Relaxed structures: I4/m Ga2Te5(100) on I4122 CdAs2(100)

2 cells of Ga2Te5(100) on 3 of CdAs2(100), with [010] along [010]; the film is strained by +2.8% and −0.2% in the plane and −0.6% along its normal. The learned potential PET-MAD placed the film on the substrate, for up to three pairs of terminations. DFT then relaxed up to 6 Å on each side of the interface, with the rest of the substrate held and the rest of the film rigid, and the same atoms of each slab alone.

The interface (72 As, 36 Cd, 24 Ga and 60 Te atoms), relaxed in r2SCAN+rVV10:
192
Lattice="0 7.9968 0 -14.1025 0 0 0 0 61.44" pbc="T T F"
Cd -14.021 0.507 6.553
Cd -9.32 0.507 6.553
Cd -4.62 0.507 6.553
As -12.112 2.208 6.642
As -7.411 2.208 6.642
As -2.71 2.208 6.642
As -13.511 3.607 8.08
As -8.81 3.607 8.08
As -4.109 3.607 8.08
As -11.251 0.548 8.253
As -6.551 0.548 8.253
As -1.85 0.548 8.253
As -9.939 2.097 9.649
As -5.238 2.097 9.649
As -0.537 2.097 9.649
Cd -11.802 4.062 10.068
Cd -7.101 4.062 10.068
Cd -2.4 4.062 10.068
Cd -13.014 0.09 10.331
Cd -8.313 0.09 10.331
Cd -3.612 0.09 10.331
As -9.995 5.995 10.692
As -5.295 5.995 10.692
As -0.594 5.995 10.692
As -13.515 4.482 12.19
As -8.814 4.482 12.19
As -4.113 4.482 12.19
As -11.165 7.513 12.19
As -6.464 7.513 12.19
As -1.763 7.513 12.19
As -12.34 5.998 13.705
As -7.639 5.998 13.705
As -2.938 5.998 13.705
Cd -9.402 0 14.189
Cd -4.701 0 14.189
Cd 0 0 14.189
Cd -10.577 3.998 14.189
Cd -5.876 3.998 14.189
Cd -1.175 3.998 14.189
As -12.34 1.999 14.673
As -7.639 1.999 14.673
As -2.938 1.999 14.673
As -11.165 0.484 16.189
As -6.464 0.484 16.189
As -1.763 0.484 16.189
As -13.515 3.514 16.189
As -8.814 3.514 16.189
As -4.113 3.514 16.189
As -9.989 1.999 17.704
As -5.288 1.999 17.704
As -0.588 1.999 17.704
Cd -12.927 0 18.188
Cd -8.226 0 18.188
Cd -3.526 0 18.188
Cd -11.752 3.998 18.188
Cd -7.051 3.998 18.188
Cd -2.35 3.998 18.188
As -9.989 5.998 18.672
As -5.288 5.998 18.672
As -0.588 5.998 18.672
As -13.515 4.482 20.187
As -8.814 4.482 20.187
As -4.113 4.482 20.187
As -11.165 7.513 20.187
As -6.464 7.513 20.187
As -1.763 7.513 20.187
As -12.34 5.998 21.702
As -7.639 5.998 21.702
As -2.938 5.998 21.702
Cd -9.402 0 22.186
Cd -4.701 0 22.186
Cd 0 0 22.186
Cd -10.577 3.998 22.186
Cd -5.876 3.998 22.186
Cd -1.175 3.998 22.186
As -12.34 1.999 22.67
As -7.639 1.999 22.67
As -2.938 1.999 22.67
As -11.165 0.484 24.185
As -6.464 0.484 24.185
As -1.763 0.484 24.185
As -13.515 3.514 24.185
As -8.814 3.514 24.185
As -4.113 3.514 24.185
As -9.971 1.984 25.707
As -5.289 2.01 25.707
As -0.597 2.017 25.705
Cd -6.991 4.165 26.04
Cd -11.716 4.002 26.092
Cd -2.319 4.108 26.083
Cd -12.964 7.938 26.086
Cd -8.158 0.064 26.222
Cd -3.452 0.105 26.437
As -9.802 5.803 26.524
As -0.631 6.085 26.772
As -5.439 6.194 26.796
As -13.363 4.533 28.106
As -4.117 4.554 28.102
As -10.78 7.331 28.199
As -8.796 4.472 28.402
As -1.757 7.529 28.428
As -6.599 7.738 28.354
Cd -6.294 3.674 29.238
As -8.543 6.71 29.48
As -12.278 6.037 29.651
As -3.112 5.984 29.794
Cd -1.111 4.332 29.965
Cd -10.568 4.234 30.552
Te -10.288 1.493 31.458
Te -3.053 1.218 31.85
Te -6.648 4.102 32.007
Te -13.765 4.21 32.359
Te -9.971 5.853 32.857
Ga -8.419 2.429 33.13
Ga -4.904 2.513 33.232
Ga -11.977 2.456 33.267
Ga -1.366 2.54 33.427
Te -3.137 6.507 33.451
Te -6.663 1.008 34.54
Te -13.692 0.968 34.633
Te -10.118 3.825 34.692
Te -3.222 3.84 34.859
Te -6.647 5.172 35.84
Te -3.129 7.954 35.848
Te -13.724 5.167 35.878
Te -10.182 0.004 36.05
Te -13.711 2.52 37.303
Te -6.66 2.52 37.303
Ga -11.945 6.519 37.298
Ga -8.423 6.517 37.307
Ga -4.894 6.519 37.298
Ga -1.372 6.517 37.307
Te -10.186 5.039 38.641
Te -3.135 5.039 38.641
Te -13.708 7.863 38.776
Te -6.657 7.863 38.776
Te -10.186 1.174 39.815
Te -3.135 1.174 39.815
Te -13.708 4.001 39.95
Te -6.657 4.001 39.95
Ga -11.949 2.519 41.292
Ga -8.42 2.521 41.283
Ga -4.898 2.519 41.292
Ga -1.368 2.521 41.283
Te -10.185 6.519 41.287
Te -3.134 6.519 41.287
Te -13.712 1.04 42.626
Te -6.661 1.04 42.626
Te -10.182 3.864 42.761
Te -3.131 3.864 42.761
Te -13.712 5.173 43.8
Te -6.661 5.173 43.8
Te -10.182 0.002 43.934
Te -3.131 0.002 43.934
Te -13.711 2.52 45.272
Te -6.66 2.52 45.272
Ga -11.945 6.519 45.267
Ga -8.423 6.517 45.276
Ga -4.894 6.519 45.267
Ga -1.372 6.517 45.276
Te -10.186 5.039 46.611
Te -3.135 5.039 46.611
Te -13.708 7.863 46.745
Te -6.657 7.863 46.745
Te -10.186 1.174 47.784
Te -3.135 1.174 47.784
Te -13.708 4.001 47.919
Te -6.657 4.001 47.919
Ga -11.949 2.519 49.261
Ga -8.42 2.521 49.252
Ga -4.898 2.519 49.261
Ga -1.368 2.521 49.252
Te -10.185 6.519 49.257
Te -3.134 6.519 49.257
Te -13.714 0.968 50.577
Te -6.662 0.968 50.577
Te -10.183 3.827 50.732
Te -3.132 3.827 50.732
Te -13.711 5.123 51.698
Te -6.66 5.123 51.698
Te -10.184 7.899 51.908
Te -3.133 7.899 51.908
Te -13.708 2.324 52.998
Te -6.657 2.324 52.998
Ga -11.898 6.339 53.266
Ga -8.471 6.339 53.268
Ga -4.847 6.339 53.266
Ga -1.42 6.339 53.268
Te -13.711 7.772 54.585
Te -6.66 7.772 54.585
Te -10.186 5.01 54.667
Te -3.134 5.01 54.667

The strained slab of I4/m Ga2Te5(100) alone (24 Ga and 60 Te atoms), relaxed in r2SCAN+rVV10:
84
Lattice="0 7.9968 0 -14.1025 0 0 0 0 35.84" pbc="T T F"
Te -13.567 3.84 6.534
Te -6.517 3.84 6.535
Te -10.042 1.051 6.596
Te -2.99 1.051 6.598
Ga -11.856 2.492 7.923
Ga -8.228 2.492 7.923
Ga -4.805 2.493 7.924
Ga -1.176 2.493 7.923
Te -10.043 6.519 8.206
Te -2.988 6.516 8.203
Te -13.568 0.938 9.292
Te -6.517 0.938 9.293
Te -10.042 3.708 9.495
Te -2.991 3.706 9.498
Te -13.574 5.012 10.468
Te -6.522 5.012 10.468
Te -10.042 7.864 10.618
Te -2.991 7.862 10.615
Te -13.572 2.323 11.947
Te -6.521 2.323 11.947
Ga -11.806 6.322 11.942
Ga -4.755 6.322 11.942
Ga -8.284 6.321 11.951
Ga -1.233 6.321 11.951
Te -10.047 4.842 13.286
Te -2.996 4.842 13.286
Te -13.569 7.666 13.42
Te -6.518 7.666 13.42
Te -10.047 0.977 14.459
Te -2.996 0.977 14.459
Te -13.569 3.804 14.594
Te -6.518 3.804 14.594
Ga -11.81 2.322 15.936
Ga -8.281 2.324 15.927
Ga -4.759 2.322 15.936
Ga -1.229 2.324 15.927
Te -10.046 6.322 15.932
Te -2.995 6.322 15.932
Te -13.573 0.843 17.27
Te -6.522 0.843 17.27
Te -10.043 3.667 17.405
Te -2.992 3.667 17.405
Te -13.573 4.976 18.444
Te -6.522 4.976 18.444
Te -10.043 7.802 18.579
Te -2.992 7.802 18.579
Te -13.572 2.323 19.916
Te -6.521 2.323 19.916
Ga -11.806 6.322 19.912
Ga -8.284 6.321 19.921
Ga -4.755 6.322 19.912
Ga -1.233 6.321 19.921
Te -10.047 4.842 21.255
Te -2.996 4.842 21.255
Te -13.569 7.666 21.39
Te -6.518 7.666 21.39
Te -10.047 0.977 22.428
Te -2.996 0.977 22.428
Te -13.569 3.804 22.563
Te -6.518 3.804 22.563
Ga -11.81 2.322 23.905
Ga -8.281 2.324 23.896
Ga -4.759 2.322 23.905
Ga -1.229 2.324 23.896
Te -10.046 6.322 23.901
Te -2.995 6.322 23.901
Te -13.575 0.771 25.221
Te -6.524 0.771 25.221
Te -10.044 3.63 25.376
Te -2.993 3.63 25.376
Te -13.572 4.926 26.342
Te -6.521 4.926 26.342
Te -10.045 7.702 26.553
Te -2.994 7.702 26.553
Te -13.569 2.127 27.642
Te -6.518 2.127 27.642
Ga -11.759 6.142 27.91
Ga -8.332 6.142 27.913
Ga -4.708 6.142 27.91
Ga -1.281 6.142 27.913
Te -13.572 7.575 29.23
Te -6.521 7.575 29.23
Te -10.047 4.813 29.312
Te -2.995 4.813 29.312
